Relaxed structures: amorphous SiO2/HfO2 with an oxide layer of 75% C and 25% Ge

Each slab has the added oxide between SiO2 below and HfO2 above. Learned potentials melted, quenched and relaxed it. DFT then relaxed only its middle, for up to 12 steps.

A slab (C6Ge2Hf24O112Si24), relaxed in r2SCAN:
168
Lattice="10.5 0 0 0 10.5 0 0 0 30" pbc="T T F"
O 2.104 0.169 5.331
O 1.002 2.716 5.268
O 2.278 7.878 5.29
O 9.487 4.816 5.385
O 1.642 5.239 5.397
O 3.65 2.209 5.533
O 10.461 9.365 5.592
Si 0.465 4.179 5.81
Si 2.14 1.703 5.883
Si 1.547 9.244 5.872
O 7.857 9.764 5.939
O 6.905 5.936 6.033
O 4.192 6.049 5.975
Si 2.596 6.413 5.995
O 9.032 7.354 5.976
O 5.622 3.816 6.132
Si 8.516 5.862 6.246
O 6.033 1.217 6.305
Si 9.152 8.893 6.404
Si 4.952 2.414 6.481
Si 5.515 5.344 6.648
Si 6.982 0.121 7.007
O 0.287 3.91 7.4
O 2.01 1.713 7.519
O 2.138 6.531 7.55
O 1.738 9.137 7.475
O 8.753 5.523 7.81
O 6.092 9.52 7.837
O 8.085 0.843 7.99
O 4.447 2.524 8.031
O 9.304 9.105 8.039
O 5.449 5.414 8.284
O 3.814 0.083 8.399
Si 2.284 7.912 8.372
Si 9.769 4.477 8.5
Si 3.244 1.565 8.561
O 3.886 8.082 8.621
Si 4.805 9.402 8.808
Si 8.949 10.378 9.008
O 8.858 3.365 9.254
O 0.184 5.199 9.602
O 1.314 7.864 9.636
O 10.284 0.385 9.834
Si 5.398 5.221 9.899
O 2.898 1.797 10.1
O 7.895 10.161 10.231
O 5.231 9.514 10.343
O 4.069 4.38 10.367
O 6.789 4.552 10.446
Si 8.105 3.619 10.677
O 5.184 6.648 10.674
O 7.591 2.195 11.25
Si 0.189 5.11 11.207
Si 1.22 7.824 11.237
Si 0.115 0.204 11.454
Si 7.779 0.601 11.56
O 9.288 4.334 11.614
O 1.621 4.476 11.64
Si 2.875 1.486 11.698
O 2.75 7.623 11.678
Si 3.241 4.336 11.786
O 0.238 6.638 11.758
O 0.585 9.192 11.771
Si 4.232 7.035 11.943
Si 5.124 9.787 11.924
O 1.302 1.174 11.971
O 3.828 0.25 12.139
O 9.236 0.481 12.28
O 6.493 0.048 12.386
O 3.404 2.848 12.421
O 8.043 7.808 12.419
O 3.901 5.577 12.664
O 4.957 8.323 12.666
C 8.693 7.61 13.36
O 9.324 7.408 14.314
O 0.053 10.28 14.812
O 6.239 4.746 15.284
O 3.177 0.787 15.556
O 6.335 1.36 15.567
C 10.495 10.09 15.946
C 5.727 5.333 16.133
C 5.754 1.984 16.338
O 2.222 3.825 16.265
O 2.455 8.513 16.275
Ge 3.527 9.924 16.395
O 7.837 8.779 16.537
C 1.298 3.292 16.69
C 7.954 7.655 16.799
O 5.19 5.951 16.964
O 8.052 6.513 17.015
O 0.344 2.731 17.088
O 5.197 2.663 17.113
O 10.423 9.898 17.095
O 4.862 9.502 17.357
O 0.803 6.431 17.556
Ge 2.076 7.561 17.7
O 3.471 7.234 18.744
O 1.459 8.594 19.009
O 3.92 1.01 19.148
O 9.139 4.353 19.073
O 6.423 0.999 19.16
O 9.158 0.957 19.157
O 3.894 4.388 19.175
O 6.368 4.437 19.195
O 9.319 7.961 19.187
O 1.145 0.978 19.258
O 1.126 4.315 19.274
Hf 10.281 6.001 19.328
O 6.222 7.908 19.258
Hf 5.23 9.85 19.346
Hf 5.064 2.703 19.543
Hf 5.102 6.08 19.516
Hf 10.31 9.786 19.547
Hf 10.355 2.655 19.571
Hf 2.531 0.907 20.676
Hf 7.765 0.948 20.698
Hf 2.523 4.421 20.695
Hf 7.752 4.428 20.672
Hf 2.51 7.906 20.716
Hf 7.764 7.925 20.663
O 3.694 9.535 20.667
O 8.845 6.155 20.856
O 1.088 6.3 20.946
O 3.637 2.677 20.997
O 8.898 2.698 20.99
O 3.693 6.21 21.012
O 8.879 9.693 20.98
O 6.349 2.683 21.14
O 6.389 9.737 21.108
O 1.123 2.661 21.189
O 6.36 6.155 21.152
O 1.121 9.67 21.183
O 2.259 0.943 22.817
O 7.506 0.939 22.805
O 2.262 4.441 22.823
O 7.509 4.446 22.807
O 2.259 7.936 22.816
O 7.507 7.938 22.811
O 4.979 0.931 23.005
O 10.234 0.941 23.006
O 4.984 4.434 23.014
O 10.235 4.438 23.011
O 4.982 7.932 23.011
O 10.233 7.939 23.005
Hf 0.852 2.689 23.305
Hf 6.095 2.683 23.288
Hf 0.853 6.189 23.302
Hf 6.101 6.184 23.299
Hf 0.85 9.688 23.296
Hf 6.096 9.684 23.294
Hf 3.515 0.931 24.401
Hf 8.762 0.938 24.39
Hf 3.518 4.431 24.407
Hf 8.762 4.438 24.393
Hf 3.514 7.93 24.402
Hf 8.765 7.938 24.393
O 2.223 2.683 24.78
O 4.666 2.678 24.824
O 7.47 2.69 24.756
O 9.91 2.687 24.826
O 2.223 6.19 24.778
O 4.666 6.18 24.829
O 7.472 6.189 24.772
O 9.912 6.19 24.82
O 2.223 9.688 24.768
O 4.666 9.681 24.826
O 7.471 9.694 24.762
O 9.912 9.688 24.819

A slab (C6Ge2Hf24O112Si24), relaxed in r2SCAN:
168
Lattice="10.5 0 0 0 10.5 0 0 0 30" pbc="T T F"
O 3.56 4.599 5.16
O 1.228 3.155 5.362
O 6.222 5.467 5.414
O 5.62 2.829 5.486
O 1.014 5.761 5.512
O 0.452 0.403 5.757
Si 5.069 4.354 5.806
Si 2.032 4.522 5.811
O 8.871 6.285 5.827
O 6.392 0.08 5.871
O 6.923 8.059 5.935
O 0.21 8.219 6.017
Si 7.275 6.494 6.169
Si 0.953 1.858 6.323
Si 10.4 6.647 6.314
Si 6.131 1.59 6.438
Si 7.186 9.444 6.75
Si 10.399 9.663 6.69
O 2.431 1.623 6.933
O 8.786 9.761 6.86
O 7.603 1.926 6.997
O 10.278 2.245 7.378
O 4.848 4.446 7.413
O 2.263 4.556 7.423
O 5.017 1.381 7.591
O 8.531 4.134 7.753
O 7.056 6.276 7.76
Si 8.781 2.547 7.885
O 0.083 6.417 7.924
Si 3.51 1.493 8.125
O 0.661 9.747 8.135
O 6.623 9.384 8.285
Si 3.548 4.322 8.382
Si 7.683 5.137 8.691
O 3.064 0.186 8.934
O 3.448 2.837 9.03
O 8.614 2.094 9.414
Si 1.562 10.263 9.384
Si 10.324 6.043 9.468
O 6.576 4.413 9.598
O 3.639 5.377 9.578
O 8.757 5.751 9.703
Si 6.559 9.361 9.908
O 0.638 4.735 10.011
O 0.83 1.052 10.058
O 7.053 0.3 10.516
O 0.087 7.244 10.516
O 7.44 8.096 10.459
O 5.063 9.065 10.495
O 1.815 9.174 10.54
Si 8.008 1.576 10.818
Si 6.555 4.29 11.219
Si 3.807 5.285 11.189
Si 0.381 1.341 11.597
O 7.274 2.858 11.556
O 4.999 4.283 11.642
Si 0.941 4.434 11.597
O 4.035 6.807 11.641
O 9.272 1.09 11.722
O 2.499 4.685 11.882
O 7.157 5.668 11.856
Si 7.383 7.293 11.892
Si 4.655 8.282 11.868
O 0.615 2.899 11.969
Si 10.36 7.119 12.132
Si 1.878 9.315 12.16
O 1.23 0.283 12.517
O 0.108 5.534 12.48
O 8.843 7.522 12.569
O 3.45 9.123 12.6
O 6.083 7.983 12.65
O 0.948 8.131 12.794
O 7.269 0.191 13.833
C 8.203 0.662 14.359
O 2.34 5.409 14.795
O 9.126 1.138 14.886
C 3.11 6.219 15.08
O 4.054 0.988 15.159
O 3.955 7.036 15.261
O 9.344 6.392 15.501
C 9.655 5.294 15.727
C 4.942 0.785 15.859
O 9.944 4.188 15.921
O 5.226 3.701 16.296
O 5.86 0.583 16.542
O 1.842 7.748 16.668
O 8.055 8.906 16.685
O 5.912 8.041 16.845
C 7.002 8.466 16.794
C 5.881 4.45 16.88
O 6.623 5.186 17.392
Hf 3.713 7.718 17.599
O 3.567 5.751 17.68
O 3.338 9.683 17.945
Ge 0.867 7.638 18.073
O 10.324 6.29 18.332
O 0.601 9.115 18.985
O 2.247 7.291 19.253
O 4.955 7.043 19.399
O 7.94 7.178 19.365
Hf 3.517 0.322 19.543
O 1.569 1.326 19.541
O 5.134 1.637 19.451
O 8.604 1.674 19.545
O 5.122 4.428 19.525
O 8.502 9.716 19.526
O 1.465 4.528 19.565
O 8.694 4.618 19.622
O 5.286 9.653 19.583
Hf 3.373 5.48 19.69
Hf 6.823 5.599 19.836
Hf 10.215 0.3 19.878
Ge 10.349 5.311 19.895
Hf 6.86 0.324 19.979
Hf 8.495 8.203 20.93
Hf 1.615 2.848 21.008
Hf 5.067 2.959 21.011
Hf 1.545 8.196 21.042
Hf 5.052 8.232 21.034
O 3.164 9.366 20.951
Hf 8.598 3.012 21.057
O 10.377 6.721 21.111
O 3.3 3.998 21.18
O 10.372 4.033 21.309
O 6.859 4.062 21.251
O 10.355 9.35 21.349
O 3.369 1.526 21.45
O 6.854 9.335 21.416
O 10.319 1.533 21.503
O 6.815 1.564 21.521
O 3.292 6.787 21.469
O 6.694 6.761 21.503
O 1.559 2.65 23.138
O 5.062 2.653 23.135
O 8.553 2.656 23.139
O 1.575 7.899 23.131
O 5.069 7.902 23.131
O 8.561 7.904 23.137
O 1.564 0.124 23.327
O 5.068 0.127 23.326
O 8.566 0.126 23.329
O 1.568 5.372 23.33
O 5.068 5.374 23.333
O 8.568 5.378 23.34
Hf 3.316 1.241 23.615
Hf 6.816 1.245 23.618
Hf 10.315 1.24 23.62
Hf 3.319 6.49 23.617
Hf 6.816 6.493 23.623
Hf 10.32 6.487 23.62
Hf 1.565 3.903 24.723
Hf 5.064 3.904 24.723
Hf 8.563 3.905 24.727
Hf 1.57 9.152 24.716
Hf 5.069 9.155 24.715
Hf 8.567 9.156 24.721
O 3.315 2.61 25.09
O 6.809 2.611 25.096
O 10.309 2.608 25.093
O 3.314 5.053 25.148
O 3.323 7.861 25.088
O 6.813 7.863 25.095
O 10.325 7.858 25.087
O 3.317 10.303 25.14
O 6.819 10.305 25.143
O 10.318 10.299 25.146
O 10.319 5.05 25.153
O 6.814 5.055 25.152

A slab (C6Ge2Hf24O112Si24), relaxed in r2SCAN:
168
Lattice="10.5 0 0 0 10.5 0 0 0 30" pbc="T T F"
O 8.038 7.598 5.247
O 1.297 8.131 5.332
O 9.515 9.741 5.269
O 1.614 5.299 5.45
O 1.598 0.231 5.497
O 8.597 4.931 5.632
O 2.584 2.646 5.746
O 6.602 9.758 5.726
Si 0.568 9.525 5.83
Si 8.099 9.102 5.877
O 4.185 0.449 6.207
O 0.085 3.268 6.244
Si 8.619 6.443 6.211
Si 1.216 6.733 6.173
Si 2.69 1.112 6.329
Si 1.607 3.85 6.254
O 10.165 6.702 6.612
Si 9.147 3.828 6.708
O 7.977 2.748 6.874
Si 5.559 10.349 6.865
O 2.138 6.81 7.508
O 8.351 9.051 7.488
O 0.426 9.484 7.456
O 6.371 1.012 7.613
O 7.773 6.522 7.583
O 2.039 4.202 7.773
O 2.243 1.185 7.899
O 9.152 0.88 8.074
Si 7.746 1.691 8.069
O 5.19 9.317 8.097
O 9.245 4.48 8.216
Si 9.56 9.828 8.244
Si 2.451 5.575 8.521
O 6.657 4.666 8.843
Si 8.066 5.465 8.764
O 4.051 5.562 8.766
O 6.074 7.193 9.123
Si 5.497 5.725 9.434
Si 2.157 0.918 9.497
Si 5.741 8.704 9.495
O 7.482 2.153 9.57
O 9.662 9.202 9.705
O 1.685 5.839 9.915
O 2.202 9.849 9.903
O 3.455 1.649 10.132
O 0.713 1.488 10.21
O 8.611 5.999 10.163
O 7.078 9.401 10.17
O 4.524 8.697 10.544
Si 8.537 9.191 10.877
O 5.446 5.791 11.043
Si 7.07 2.267 11.113
Si 3.086 9.161 11.105
O 5.825 1.237 11.444
Ge 9.958 1.341 11.398
Si 1.652 6.289 11.492
Si 4.175 1.4 11.597
O 6.499 3.637 11.592
O 2.244 7.846 11.614
O 8.627 2.395 11.744
Si 8.937 6.371 11.713
O 8.598 7.939 11.839
O 9.11 10.405 11.808
O 0.051 6.138 11.945
O 3.483 10.463 12.079
Si 6.237 5.064 12.258
O 2.61 5.223 12.258
O 3.823 2.742 12.412
O 7.741 5.65 12.596
O 0.464 1.947 12.973
Si 3.579 4.212 13.136
O 5.071 4.88 13.367
C 10.461 2.698 13.77
O 2.778 3.864 14.448
O 9.983 3.447 14.479
O 2.878 8.423 14.62
O 10.235 7.983 14.713
C 2.221 9.371 14.702
O 9.109 0.512 14.803
O 5.485 0.635 14.774
C 6.113 1.61 14.808
O 6.775 2.565 14.78
O 1.599 10.352 14.761
C 10.132 7.315 15.745
C 9.414 0.016 15.803
Si 2.827 3.598 16.08
O 0.646 6.739 16.32
O 8.944 7.151 16.318
O 1.461 2.784 16.406
O 4.159 2.761 16.477
O 5.966 6.757 16.631
O 2.902 5.023 16.8
O 9.706 10.027 16.814
O 3.952 7.444 17.425
C 5.183 7.232 17.525
O 9.286 2.386 17.571
Hf 2.008 6.467 17.837
Hf 7.806 6.555 17.84
O 9.015 4.952 18.039
Hf 0.687 2.657 18.238
O 6.541 4.444 18.21
Ge 7.953 3.254 18.291
O 6.658 1.952 18.362
Hf 4.731 2.853 18.388
O 5.842 7.53 18.642
O 0.941 8.186 18.647
O 1.001 4.828 18.723
O 2.645 2.744 18.903
O 8.373 8.24 18.925
O 0.892 0.799 19.019
Hf 9.901 9.758 19.19
O 4.541 1.108 19.443
O 4.414 4.428 19.612
O 8.37 0.299 19.825
O 2.709 6.431 19.803
Hf 9.768 4.931 20.012
O 8.205 3.479 20.069
O 7.909 6.09 20.064
Hf 6.568 0.996 20.293
Hf 2.683 1.076 20.355
Hf 2.455 4.317 20.441
Hf 6.342 4.649 20.401
Hf 6.831 7.944 20.438
O 0.437 3.28 20.512
Hf 1.797 8.092 20.496
O 2.96 9.633 20.591
O 0.272 6.344 20.95
O 0.17 9.439 20.916
O 5.915 9.678 20.858
O 5.864 2.773 20.971
O 5.593 6.441 20.992
O 3.093 2.73 21.372
O 1.619 1.034 22.543
O 6.87 1.034 22.547
O 1.617 4.534 22.545
O 6.869 4.534 22.549
O 1.62 8.034 22.542
O 6.871 8.033 22.548
O 4.342 1.034 22.74
O 9.591 1.034 22.736
O 4.339 4.532 22.739
O 9.589 4.535 22.74
O 4.344 8.033 22.739
O 9.591 8.034 22.739
Hf 0.205 2.785 23.027
Hf 5.457 2.784 23.032
Hf 0.205 6.285 23.026
Hf 5.456 6.282 23.03
Hf 0.207 9.784 23.024
Hf 5.458 9.783 23.029
Hf 2.87 1.032 24.129
Hf 8.122 1.032 24.131
Hf 2.869 4.531 24.13
Hf 8.12 4.533 24.134
Hf 2.87 8.032 24.127
Hf 8.12 8.034 24.132
O 1.574 2.785 24.502
O 6.826 2.786 24.507
O 1.573 6.288 24.5
O 6.824 6.285 24.506
O 1.575 9.787 24.499
O 6.825 9.786 24.505
O 4.016 2.783 24.557
O 9.268 2.782 24.553
O 4.014 6.281 24.552
O 9.267 6.284 24.554
O 4.016 9.782 24.552
O 9.268 9.784 24.552

A slab (C6Ge2Hf24O112Si24), relaxed in r2SCAN:
168
Lattice="10.5 0 0 0 10.5 0 0 0 30" pbc="T T F"
O 6.117 7.909 5.227
O 3.55 8.438 5.165
O 8.722 7.001 5.398
O 0.806 8.001 5.36
O 2.307 5.9 5.607
O 5.354 0.035 5.824
Si 2.321 7.546 5.787
O 6.654 5.325 5.868
Si 4.986 8.916 5.852
Si 7.18 6.887 5.958
O 6.625 2.439 6.229
Si 10.06 7.42 6.264
Si 6.469 0.862 6.749
O 7.717 10.283 6.693
O 0.992 3.598 6.801
Si 6.401 3.985 6.81
Si 1.484 5.181 6.855
O 0.138 6.085 7.025
O 9.618 8.591 7.316
O 4.889 4.062 7.38
O 7.299 7.582 7.443
O 2.421 7.739 7.402
O 4.834 8.659 7.458
Si 8.091 9.01 7.681
O 7.447 4.266 8.009
Si 1.266 2.675 8.135
O 2.571 5.163 8.081
O 0.709 1.144 8.248
O 2.777 10.134 8.245
O 2.889 2.609 8.326
Si 3.432 8.661 8.252
O 6.251 1.048 8.374
Si 3.678 4.028 8.447
Si 1.495 0.022 9.138
O 7.731 9.529 9.178
O 0.61 3.448 9.398
Si 7.427 4.937 9.46
O 0.667 9.17 9.551
Si 6.778 0.253 9.708
O 8.8 5.736 9.745
O 3.649 8.177 9.749
O 6.127 5.871 9.851
O 4.158 4.247 9.969
O 2.019 0.632 10.545
O 7.394 3.704 10.515
O 5.414 10.329 10.473
O 7.624 1.018 10.873
Si 4.946 5.335 10.878
Si 0.613 3.365 11.009
Si 0.423 8.602 11.073
Si 9.422 5.835 11.249
O 9.923 7.361 11.34
Si 3.422 7.925 11.32
O 10.133 2.134 11.461
O 0.163 4.827 11.5
O 3.937 6.417 11.508
O 2.081 3 11.63
O 1.859 8.136 11.68
O 10.237 9.838 11.82
Si 2.365 1.424 11.924
Si 4.952 10.385 12.031
Si 7.183 4.126 12.076
O 5.671 4.696 12.18
O 3.875 1.07 12.32
O 8.27 5.337 12.32
O 4.269 8.936 12.276
Si 10.258 0.819 12.444
Si 7.496 1.214 12.501
O 6.249 0.256 12.945
O 7.27 2.765 12.92
O 1.267 0.97 13.062
O 8.868 0.811 13.279
O 7.219 7.927 14.119
O 2.397 6.788 14.438
O 0.324 3.6 14.601
C 1.996 7.847 14.705
C 1.38 3.226 14.939
C 8.008 8.167 14.922
O 1.585 8.897 14.974
O 2.428 2.843 15.251
O 5.336 2.072 15.706
O 8.824 8.426 15.725
O 7.542 3.956 16.509
C 5.921 1.742 16.63
O 9.319 1.238 16.935
O 8.02 6.075 16.852
C 7.221 5.087 17.039
O 3.85 7.218 17.082
O 2.808 5.15 17.235
C 3.344 6.183 17.169
O 4.574 10.225 17.374
O 1.693 0.753 17.633
O 6.591 1.431 17.559
O 6.724 8.36 17.607
Hf 8.965 2.991 17.716
O 10.46 4.202 17.716
O 6.17 5.174 17.769
O 10.42 8.748 18.004
Hf 8.531 7.677 18.103
Ge 3.184 0.209 18.276
Hf 10.38 0.297 18.306
Hf 6.183 9.862 18.626
O 10.151 6.589 19.229
O 8.239 9.707 19.192
O 7.744 3.489 19.294
Hf 0.958 4.723 19.326
O 2.7 9.295 19.304
O 9.799 2.02 19.422
O 2.168 3.22 19.458
O 4.008 1.052 19.617
O 7.705 6.545 19.561
O 2.183 6.387 19.706
Hf 0.976 8.136 19.733
Hf 6.287 4.97 19.889
O 0.235 10.107 20.236
O 5.16 3.463 20.423
O 5.449 9.408 20.363
O 4.904 6.277 20.497
Hf 3.413 2.771 20.873
Hf 8.783 2.914 20.945
O 10.17 4.487 20.874
Hf 9.041 6.382 21.094
Hf 3.689 9.868 21.061
Ge 3.334 6.31 21.18
Hf 8.969 9.713 21.161
O 10.344 7.944 21.364
O 8.077 1.068 21.531
O 7.634 4.693 21.54
O 2.717 8.02 21.549
O 2.657 4.697 21.599
O 7.858 8.086 21.633
O 2.646 1.025 21.665
O 3.746 2.845 23.231
O 8.995 2.842 23.23
O 3.747 6.334 23.23
O 8.996 6.339 23.229
O 3.75 9.835 23.225
O 9.002 9.837 23.229
O 1.216 2.837 23.42
O 6.467 2.839 23.424
O 1.218 6.336 23.421
O 6.468 6.337 23.426
O 1.222 9.838 23.428
O 6.473 9.836 23.418
Hf 2.333 1.089 23.71
Hf 7.585 1.089 23.706
Hf 2.337 4.588 23.712
Hf 7.586 4.588 23.712
Hf 2.337 8.086 23.708
Hf 7.588 8.087 23.711
Hf 4.999 2.837 24.817
Hf 10.248 2.838 24.814
Hf 4.999 6.335 24.817
Hf 10.25 6.337 24.815
Hf 5.002 9.835 24.809
Hf 10.249 9.836 24.817
O 0.893 1.089 25.239
O 3.702 1.09 25.181
O 6.143 1.085 25.231
O 8.95 1.091 25.182
O 0.897 4.585 25.238
O 3.703 4.595 25.19
O 6.147 4.584 25.241
O 8.954 4.595 25.188
O 0.898 8.085 25.238
O 3.706 8.088 25.18
O 6.148 8.089 25.238
O 8.956 8.089 25.187

A slab (C6Ge2Hf24O112Si24), relaxed in r2SCAN:
168
Lattice="10.5 0 0 0 10.5 0 0 0 30" pbc="T T F"
O 10.174 3.996 5.194
O 0.719 6.55 5.262
O 10.313 9.225 5.355
O 7.575 3.194 5.496
O 9.475 1.37 5.585
O 2.319 4.42 5.573
O 6.128 1.006 5.672
O 4.923 3.544 5.847
Si 0.816 5 5.827
Si 9.132 2.937 5.903
Si 0.765 8.012 5.966
O 2.261 8.677 6.026
O 4.152 6.164 6.115
Si 10.264 0.127 6.239
Si 6.217 2.586 6.173
O 5.412 8.695 6.249
Si 3.755 4.588 6.346
O 3.888 0.28 6.426
O 1.303 0.606 6.455
Si 5.433 10.312 6.566
Si 2.505 10.096 6.828
Si 4.936 7.294 6.991
O 0.504 5.069 7.425
O 6.242 6.45 7.439
O 9.269 3.171 7.507
O 0.287 7.834 7.51
O 9.679 10.195 7.702
O 6.409 2.52 7.799
O 3.454 4.271 7.909
O 8.171 8.088 7.86
O 6.099 10.469 8.049
Si 9.75 4.507 8.292
O 4.032 7.667 8.296
Si 9.619 8.668 8.26
O 8.523 5.543 8.418
Si 7.463 6.754 8.431
O 2.544 9.824 8.42
Si 6.594 1.3 8.86
Si 3.313 8.716 9.303
O 8.116 1.18 9.448
Si 3.193 4.127 9.48
O 2.098 2.915 9.818
O 10.229 4.165 9.778
O 9.818 8.418 9.828
O 6.837 7.047 9.883
O 5.668 1.529 10.161
O 4.662 4.086 10.206
O 2.499 5.403 10.227
O 4.431 9.408 10.248
O 2.211 8.079 10.296
Si 0.688 3.198 10.657
Si 8.777 1.158 10.95
O 10.234 1.91 10.998
Si 9.481 8.656 11.39
Si 6.83 7.045 11.496
O 8.904 10.148 11.497
Si 6.006 1.598 11.75
Si 5.083 4.409 11.757
Si 2.278 5.231 11.845
Si 4.677 9.327 11.847
O 7.618 1.75 11.927
O 6.275 5.538 11.895
O 8.354 7.563 11.903
Si 1.923 8.135 11.892
O 1.169 4.037 11.984
O 5.754 8.123 12.092
O 0.415 8.683 12.172
O 5.309 0.244 12.377
O 5.446 2.966 12.411
O 3.724 4.891 12.511
O 1.838 6.631 12.487
O 3.208 8.966 12.519
O 2.454 1.584 13.359
O 9.2 4.56 14.103
C 3.069 1.506 14.342
O 7.05 6.879 14.482
O 9.393 1.264 14.652
C 6.27 7.655 14.838
C 10.264 0.775 15.24
C 9.083 4.232 15.206
O 5.487 8.429 15.207
O 3.674 1.425 15.328
O 0.646 0.298 15.822
O 8.965 3.909 16.318
O 1.553 4.325 16.597
O 4.278 4.913 16.679
O 1.796 7.118 16.919
Ge 2.708 5.579 17.021
O 9.603 8.246 17.045
O 6.026 2.249 17.225
O 8.227 10.03 17.153
O 6.756 6.725 17.399
C 8.755 9.012 17.702
C 5.749 6.994 17.896
Ge 0.408 7.303 18.012
Hf 4.735 3.441 18.121
Hf 6.727 0.763 18.274
Hf 1.185 3.648 18.436
O 4.735 7.294 18.395
O 10.375 2.232 18.721
O 2.926 2.558 18.725
O 0.022 5.707 18.686
O 2.769 5.271 18.794
O 5.636 9.748 18.801
O 8.441 8.71 18.894
O 0.545 8.489 19.256
O 5.398 4.717 19.444
O 5.263 1.841 19.645
O 7.926 1.356 19.816
O 8.207 5.149 20.039
O 3.079 8.854 20.175
O 1.238 4.053 20.442
Hf 9.973 1.602 20.521
Hf 5.052 8.835 20.482
O 1.387 0.765 20.694
Hf 3.153 1.68 20.655
Hf 10.039 5.284 20.712
O 6.618 7.431 20.657
Hf 2.935 5.334 20.826
Hf 8.187 8.666 20.923
Hf 6.533 5.265 20.953
Hf 1.408 8.688 21.004
O 1.415 6.66 21.127
Hf 6.42 1.562 21.273
O 6.696 9.975 21.284
O 4.336 0.21 21.422
O 9.558 3.332 21.447
O 3.72 3.457 21.41
O 4.298 6.726 21.399
O 9.566 10.207 21.372
O 9.395 7.098 21.459
O 6.507 3.436 21.7
O 2.779 1.676 23.04
O 8.029 1.678 23.044
O 2.77 5.162 23.043
O 8.02 5.162 23.044
O 2.777 8.666 23.041
O 8.029 8.666 23.042
O 0.053 1.668 23.234
O 5.304 1.671 23.237
O 0.047 5.164 23.239
O 5.296 5.17 23.243
O 0.053 8.662 23.231
O 5.299 8.667 23.238
Hf 4.183 3.419 23.529
Hf 9.43 3.415 23.53
Hf 4.183 6.917 23.53
Hf 9.435 6.913 23.527
Hf 4.189 10.42 23.526
Hf 9.44 10.415 23.524
Hf 1.52 1.667 24.622
Hf 6.771 1.67 24.627
Hf 1.515 5.162 24.626
Hf 6.767 5.168 24.63
Hf 1.519 8.663 24.622
Hf 6.769 8.667 24.624
O 2.807 3.416 25
O 8.057 3.418 25.005
O 2.807 6.915 24.997
O 8.059 6.915 24.995
O 0.372 10.413 25.049
O 2.811 10.419 24.991
O 8.062 10.42 24.991
O 0.365 3.414 25.056
O 5.616 3.418 25.058
O 0.368 6.916 25.055
O 5.618 6.922 25.06
O 5.623 10.419 25.052
